Relaxed structures: Fm-3m LuN(100) on P42/nmc ZrO2(001)

5 cells of LuN(100) on 4 of ZrO2(001), with [031] along [100]; the film is strained by −3.5% and −3.5% in the plane and +1.2% along its normal. The learned potential PET-MAD placed the film on the substrate, for up to three pairs of terminations. DFT then relaxed up to 6 Å on each side of the interface, with the rest of the substrate held and the rest of the film rigid, and the same atoms of each slab alone.

The interface (50 Lu, 50 N, 56 O and 28 Zr atoms), relaxed in r2SCAN+rVV10:
184
Lattice="7.1917 0 0 0 7.1917 0 0 0 56" pbc="T T F"
O 1.779 0.008 7.467
O 5.375 0.008 7.467
O 1.779 3.603 7.467
O 5.375 3.603 7.467
Zr 1.781 1.804 8.415
Zr 5.377 1.804 8.415
Zr 1.781 5.4 8.415
Zr 5.377 5.4 8.415
O 3.58 1.808 9.352
O 7.176 1.808 9.352
O 3.58 5.404 9.352
O 7.176 5.404 9.352
O 1.781 0.009 10.084
O 5.377 0.009 10.084
O 1.781 3.605 10.084
O 5.377 3.605 10.084
Zr 3.577 0.001 11.055
Zr 7.173 0.001 11.055
Zr 3.577 3.597 11.055
Zr 7.173 3.597 11.055
O 3.589 1.799 12.06
O 7.185 1.799 12.06
O 3.589 5.395 12.06
O 7.185 5.395 12.06
O 1.796 0 12.665
O 5.392 0 12.665
O 1.796 3.596 12.665
O 5.392 3.596 12.665
Zr 1.798 1.798 13.674
Zr 5.394 1.798 13.674
Zr 1.798 5.394 13.674
Zr 5.394 5.394 13.674
O 0 1.798 14.715
O 3.596 1.798 14.715
O 0 5.394 14.715
O 3.596 5.394 14.715
O 1.798 0 15.234
O 5.394 0 15.234
O 1.798 3.596 15.234
O 5.394 3.596 15.234
Zr 0 0 16.275
Zr 3.596 0 16.275
Zr 0 3.596 16.275
Zr 3.596 3.596 16.275
O 0 1.798 17.316
O 3.596 1.798 17.316
O 0 5.394 17.316
O 3.596 5.394 17.316
O 1.798 0 17.834
O 5.394 0 17.834
O 1.798 3.596 17.834
O 5.394 3.596 17.834
Zr 1.798 1.798 18.875
Zr 5.394 1.798 18.875
Zr 1.798 5.394 18.875
Zr 5.394 5.394 18.875
O 3.606 1.726 19.943
O 7.173 2.002 19.864
O 0.027 5.328 19.91
O 3.574 5.541 20.018
O 1.884 3.599 20.282
O 5.501 0.051 20.382
O 1.657 0.162 20.405
O 5.343 3.641 20.518
Zr 0.123 3.592 21.338
Zr 3.604 0.106 21.376
Zr 3.537 3.493 21.485
Zr 7.135 0.002 21.625
O 3.73 1.835 22.537
O 7.074 1.856 22.528
O 6.821 5.312 22.504
O 1.718 3.689 22.779
O 1.992 6.742 22.764
O 5.069 7.054 22.929
O 4.083 4.678 23.022
Zr 2.281 5.268 23.963
Zr 5.691 5.417 24.249
Zr 4.4 1.209 24.471
Zr 0.414 2.37 24.602
O 5.447 3.108 24.711
O 6.51 0.454 24.838
O 2.345 1.783 24.874
O 0.546 4.591 24.888
O 3.857 6.285 24.958
N 0.206 2.483 26.819
N 4.479 1.124 26.893
Lu 6.654 0.326 26.988
Lu 2.347 1.791 27.049
Lu 5.181 3.269 26.952
N 5.883 5.396 27.002
N 3.028 3.986 27.137
Lu 0.884 4.699 27.058
Lu 3.724 6.117 27.09
N 1.593 6.809 27.204
N 6.617 0.379 29.426
Lu 4.485 1.093 29.437
N 2.318 1.809 29.442
N 5.213 3.235 29.394
Lu 3.038 3.961 29.423
N 0.86 4.658 29.445
Lu 5.91 5.399 29.418
Lu 1.595 6.841 29.44
Lu 0.159 2.519 29.452
N 3.771 6.136 29.467
Lu 6.634 0.369 31.819
N 4.477 1.089 31.819
Lu 2.319 1.808 31.819
N 0.162 2.527 31.819
Lu 5.196 3.246 31.819
N 3.038 3.965 31.819
Lu 0.881 4.684 31.819
N 5.915 5.403 31.819
Lu 3.757 6.123 31.819
N 1.6 6.842 31.819
N 6.634 0.369 34.206
Lu 4.477 1.089 34.206
N 2.319 1.808 34.206
Lu 0.162 2.527 34.206
N 5.196 3.246 34.206
Lu 3.038 3.965 34.206
N 0.881 4.684 34.206
Lu 5.915 5.403 34.206
N 3.757 6.123 34.206
Lu 1.6 6.842 34.206
Lu 6.634 0.369 36.592
N 4.477 1.089 36.592
Lu 2.319 1.808 36.592
N 0.162 2.527 36.592
Lu 5.196 3.246 36.592
N 3.038 3.965 36.592
Lu 0.881 4.684 36.592
N 5.915 5.403 36.592
Lu 3.757 6.123 36.592
N 1.6 6.842 36.592
N 6.634 0.369 38.978
Lu 4.477 1.089 38.978
N 2.319 1.808 38.978
Lu 0.162 2.527 38.978
N 5.196 3.246 38.978
Lu 3.038 3.965 38.978
N 0.881 4.684 38.978
Lu 5.915 5.403 38.978
N 3.757 6.123 38.978
Lu 1.6 6.842 38.978
Lu 6.634 0.369 41.364
N 4.477 1.089 41.364
Lu 2.319 1.808 41.364
N 0.162 2.527 41.364
Lu 5.196 3.246 41.364
N 3.038 3.965 41.364
Lu 0.881 4.684 41.364
N 5.915 5.403 41.364
Lu 3.757 6.123 41.364
N 1.6 6.842 41.364
N 6.634 0.369 43.751
Lu 4.477 1.089 43.751
N 2.319 1.808 43.751
Lu 0.162 2.527 43.751
N 5.196 3.246 43.751
Lu 3.038 3.965 43.751
N 0.881 4.684 43.751
Lu 5.915 5.403 43.751
N 3.757 6.123 43.751
Lu 1.6 6.842 43.751
Lu 6.635 0.368 46.118
N 4.478 1.09 46.132
Lu 2.32 1.806 46.118
N 0.163 2.528 46.132
Lu 5.197 3.245 46.118
N 3.04 3.967 46.132
Lu 0.882 4.683 46.118
N 5.916 5.405 46.132
Lu 3.758 6.121 46.118
N 1.601 6.843 46.132
N 6.637 0.371 48.443
N 2.322 1.809 48.443
N 5.199 3.247 48.443
N 0.884 4.686 48.443
N 3.761 6.124 48.443
Lu 4.478 1.088 48.458
Lu 0.163 2.527 48.458
Lu 3.04 3.965 48.458
Lu 5.917 5.403 48.458
Lu 1.601 6.842 48.458

The strained slab of Fm-3m LuN(100) alone (50 Lu and 50 N atoms), relaxed in r2SCAN+rVV10:
100
Lattice="7.1917 0 0 0 7.1917 0 0 0 34.56" pbc="T T F"
Lu 6.612 0.388 6.584
N 4.454 1.108 6.62
Lu 2.297 1.827 6.584
N 0.14 2.546 6.62
Lu 5.173 3.265 6.584
N 3.016 3.984 6.62
Lu 0.859 4.704 6.584
N 5.893 5.423 6.619
Lu 3.735 6.142 6.584
N 1.578 6.861 6.62
N 6.612 0.389 8.913
Lu 4.454 1.107 8.927
N 2.297 1.827 8.913
Lu 0.139 2.546 8.927
N 5.174 3.265 8.913
Lu 3.016 3.984 8.927
N 0.859 4.704 8.913
Lu 5.893 5.423 8.928
N 3.735 6.142 8.913
Lu 1.578 6.861 8.927
Lu 6.612 0.388 11.315
N 4.454 1.108 11.315
Lu 2.297 1.827 11.315
N 0.139 2.546 11.315
Lu 5.173 3.265 11.315
N 3.016 3.984 11.315
Lu 0.859 4.703 11.315
N 5.893 5.423 11.315
Lu 3.735 6.142 11.315
N 1.578 6.861 11.315
N 6.612 0.388 13.701
Lu 4.454 1.108 13.701
N 2.297 1.827 13.701
Lu 0.139 2.546 13.701
N 5.173 3.265 13.701
Lu 3.016 3.984 13.701
N 0.859 4.703 13.701
Lu 5.893 5.423 13.701
N 3.735 6.142 13.701
Lu 1.578 6.861 13.701
Lu 6.612 0.388 16.087
N 4.454 1.108 16.087
Lu 2.297 1.827 16.087
N 0.139 2.546 16.087
Lu 5.173 3.265 16.087
N 3.016 3.984 16.087
Lu 0.859 4.703 16.087
N 5.893 5.423 16.087
Lu 3.735 6.142 16.087
N 1.578 6.861 16.087
N 6.612 0.388 18.474
Lu 4.454 1.108 18.474
N 2.297 1.827 18.474
Lu 0.139 2.546 18.474
N 5.173 3.265 18.474
Lu 3.016 3.984 18.474
N 0.859 4.703 18.474
Lu 5.893 5.423 18.474
N 3.735 6.142 18.474
Lu 1.578 6.861 18.474
Lu 6.612 0.388 20.86
N 4.454 1.108 20.86
Lu 2.297 1.827 20.86
N 0.139 2.546 20.86
Lu 5.173 3.265 20.86
N 3.016 3.984 20.86
Lu 0.859 4.703 20.86
N 5.893 5.423 20.86
Lu 3.735 6.142 20.86
N 1.578 6.861 20.86
N 6.612 0.388 23.246
Lu 4.454 1.108 23.246
N 2.297 1.827 23.246
Lu 0.139 2.546 23.246
N 5.173 3.265 23.246
Lu 3.016 3.984 23.246
N 0.859 4.703 23.246
Lu 5.893 5.423 23.246
N 3.735 6.142 23.246
Lu 1.578 6.861 23.246
Lu 6.613 0.387 25.613
N 4.456 1.109 25.628
Lu 2.298 1.825 25.613
N 0.141 2.547 25.628
Lu 5.174 3.264 25.613
N 3.017 3.986 25.628
Lu 0.859 4.702 25.613
N 5.894 5.424 25.628
Lu 3.736 6.141 25.613
N 1.579 6.862 25.628
N 6.615 0.39 27.939
N 2.3 1.828 27.939
N 5.177 3.267 27.939
N 0.862 4.705 27.939
N 3.738 6.143 27.939
Lu 4.456 1.107 27.953
Lu 0.141 2.546 27.953
Lu 3.018 3.984 27.953
Lu 5.894 5.422 27.953
Lu 1.579 6.861 27.953
